Relaxed structures: Fm-3m HfO2(110) on Amm2 BaTiO3(010)

4 cells of HfO2(110) on 3 of BaTiO3(010), with [1-10] along [10-1]; the film is strained by −2.3% and −3.5% in the plane and +2.7% along its normal. The learned potential PET-MAD placed the film on the substrate, for up to three pairs of terminations. DFT then relaxed up to 6 Å on each side of the interface, with the rest of the substrate held and the rest of the film rigid, and the same atoms of each slab alone.

The strained slab of Fm-3m HfO2(110) alone (44 Hf and 88 O atoms), relaxed in r2SCAN+rVV10:
132
Lattice="3.9716 5.6833 0 -7.9432 5.6833 0 0 0 33.6" pbc="T T F"
O -2.473 3.25 7.25
O -6.446 6.093 7.25
O 1.198 4.895 7.75
O -2.773 7.739 7.75
O -0.727 6.267 7.92
O -4.698 9.108 7.921
O -0.657 1.972 8.149
Hf -0.829 4.127 8.062
O -4.628 4.813 8.149
Hf -4.801 6.969 8.061
Hf 1.24 7.087 8.056
Hf -2.731 9.928 8.056
Hf 2.175 4.201 9.418
Hf -1.796 7.043 9.417
O -1.958 4.78 9.643
O -5.93 7.621 9.643
O 0.26 7.954 9.637
O -3.711 10.796 9.638
O 0.197 3.672 9.886
O 1.994 6.254 9.881
O -3.775 6.514 9.885
O -1.977 9.096 9.882
Hf -0.013 1.497 9.965
Hf -3.984 4.34 9.965
O -1.094 6.529 11.453
O -5.065 9.37 11.454
O -1.04 2.239 11.604
O -5.011 5.081 11.604
O -3.033 3.653 11.732
Hf -0.961 4.371 11.667
O -7.005 6.494 11.732
Hf 0.963 7.126 11.671
Hf -4.932 7.213 11.667
Hf -3.008 9.968 11.671
O 0.896 5.119 11.878
O -3.076 7.96 11.878
Hf 0.003 1.488 13.496
O -0.017 3.627 13.496
Hf -3.968 4.33 13.496
Hf 1.989 4.329 13.496
O -1.962 5.033 13.496
O -3.988 6.469 13.496
O 1.969 6.469 13.496
Hf -1.982 7.171 13.496
O -5.933 7.874 13.496
O 0.024 7.874 13.496
O -2.002 9.31 13.496
O -3.947 10.716 13.496
O -0.969 2.191 15.326
O -2.995 3.627 15.326
Hf -0.99 4.33 15.325
O -4.94 5.033 15.326
O 1.017 5.033 15.326
O -6.967 6.469 15.326
O -1.01 6.469 15.326
Hf -4.961 7.171 15.325
Hf 0.996 7.171 15.325
O -2.954 7.874 15.326
O -4.981 9.31 15.326
Hf -2.975 10.013 15.325
Hf 0.003 1.488 17.155
O -0.017 3.627 17.155
Hf -3.968 4.33 17.155
Hf 1.989 4.329 17.155
O -1.962 5.033 17.156
O -3.988 6.469 17.155
O 1.969 6.469 17.155
Hf -1.982 7.171 17.155
O -5.933 7.874 17.156
O 0.024 7.874 17.156
O -2.002 9.31 17.155
O -3.947 10.716 17.156
O -0.969 2.191 18.985
O -2.995 3.627 18.985
Hf -0.99 4.33 18.985
O -4.94 5.033 18.985
O 1.017 5.033 18.985
O -6.967 6.469 18.985
O -1.01 6.469 18.985
Hf -4.961 7.171 18.985
Hf 0.996 7.171 18.985
O -2.954 7.874 18.985
O -4.981 9.31 18.985
Hf -2.975 10.013 18.985
Hf 0.003 1.488 20.814
O -0.017 3.627 20.814
Hf -3.968 4.33 20.814
Hf 1.989 4.329 20.814
O -1.962 5.033 20.815
O -3.988 6.469 20.814
O 1.969 6.469 20.814
Hf -1.982 7.171 20.814
O -5.933 7.874 20.815
O 0.024 7.874 20.815
O -2.002 9.31 20.814
O -3.947 10.716 20.815
O -0.958 2.185 22.648
O -2.984 3.62 22.646
Hf -0.987 4.328 22.58
O -4.93 5.027 22.648
O 1.028 5.027 22.648
O -6.956 6.461 22.646
O -0.999 6.461 22.646
Hf -4.958 7.17 22.58
Hf 0.999 7.17 22.58
O -2.944 7.869 22.648
O -4.97 9.303 22.646
Hf -2.972 10.012 22.58
O -0.017 3.63 24.465
O -1.978 5.045 24.471
O -3.989 6.472 24.465
O 1.968 6.472 24.465
O -5.949 7.887 24.471
O 0.008 7.887 24.471
O -2.003 9.313 24.465
O -3.963 10.728 24.471
Hf 0 1.492 24.63
Hf -3.972 4.333 24.63
Hf 1.985 4.333 24.63
Hf -1.986 7.175 24.63
Hf -0.993 4.332 26.092
Hf -4.964 7.174 26.092
Hf 0.993 7.174 26.092
Hf -2.978 10.015 26.092
O -0.997 2.212 26.346
O -4.968 5.053 26.346
O 0.989 5.053 26.346
O -2.983 7.895 26.346
O -2.964 3.603 26.353
O -6.935 6.444 26.353
O -0.978 6.444 26.353
O -4.95 9.286 26.353
